Relaxed point defects in Ag8Ir8O27 (Pm)

Each is one defect in a periodic cell, named by the atoms that it adds and removes. Nearby atoms may have rearranged, and its site needn't be the most stable one. Unless it was free, the lattice is the bulk crystal's, which may come from another functional.

One O vacancy (Ag16Ir16O53, net moment 1.5 μB), relaxed in r2SCAN:
85
Lattice="7.1645 -7.1314 0.0007 0.0331 7.1314 -10.0225 14.3953 14.2628 -20.0437" pbc="T T T"
O 18.499 12.763 -26.12
O 16.279 14.263 -26.034
Ir 14.395 17.828 -25.071
Ag 17.966 10.709 -25.039
Ir 17.95 14.263 -25.021
O 19.837 10.723 -24.198
O 17.424 12.801 -23.894
O 14.8 16.388 -23.859
O 15.39 14.263 -22.601
Ag 12.57 16.051 -22.564
Ir 16.132 12.487 -22.523
O 16.846 10.698 -22.411
O 17.617 8.496 -21.283
O 10.452 12.898 -21.284
O 14.795 12.205 -21.184
O 14.99 9.164 -21.084
O 12.674 10.602 -21.052
Ag 13.766 14.263 -20.437
Ir 14.327 10.69 -20.051
Ir 17.917 7.131 -20.026
Ag 17.918 10.732 -20.04
Ag 14.774 7.131 -19.784
O 15.986 10.783 -19.05
O 13.681 12.236 -19.03
O 13.835 9.181 -18.929
O 18.223 8.497 -18.765
O 11.058 12.897 -18.766
O 11.848 10.692 -17.679
Ir 19.697 5.344 -17.523
Ir 12.561 8.904 -17.536
Ag 16.145 8.909 -17.546
Ag 8.98 12.485 -17.547
O 13.297 7.131 -17.41
O 13.941 4.99 -16.256
O 13.941 9.273 -16.256
O 11.286 5.655 -16.168
O 11.286 8.608 -16.168
O 9.074 7.131 -16.044
O 8.915 10.711 -15.885
Ir 10.773 7.131 -15.041
Ag 14.353 7.131 -15.042
Ir 7.198 10.697 -15.049
O 12.639 3.54 -14.176
O 12.46 7.131 -14.074
O 10.246 5.629 -13.939
O 10.246 8.634 -13.939
O 14.766 5.006 -13.836
O 7.605 9.269 -13.82
O 8.314 7.131 -12.701
Ag 5.435 8.921 -12.585
Ir 8.983 5.346 -12.539
Ag 12.537 5.343 -12.542
Ir 8.983 8.917 -12.539
O 9.648 3.564 -12.39
O 10.239 1.433 -11.158
O 7.598 2.058 -11.162
O 7.792 5.099 -11.062
O 5.338 7.131 -11.076
O 5.476 3.661 -11.03
Ir 3.786 7.131 -10.119
Ag 10.72 3.531 -10.018
Ir 7.13 3.573 -10.029
O 6.484 2.027 -9.008
O 8.789 3.48 -9.028
O 6.637 5.082 -8.907
O 11.131 1.389 -8.832
O 3.967 5.743 -8.833
O 4.65 3.571 -7.657
Ag 8.943 -1.777 -7.494
Ir 12.528 -1.772 -7.514
Ir 5.335 1.787 -7.502
Ag 8.943 1.777 -7.494
O 6.02 0 -7.359
O 6.766 -2.139 -6.266
O 6.766 2.139 -6.266
O 4.104 1.5 -6.076
O 1.717 3.552 -5.863
Ag 7.152 0 -5.028
Ag 3.57 3.554 -4.995
O 5.263 0 -4.017
O 3.028 1.462 -3.85
O 7.571 -2.137 -3.797
Ag 5.401 -1.789 -2.562
Ir 8.901 -5.356 -2.479
O 3.042 -1.433 -1.136
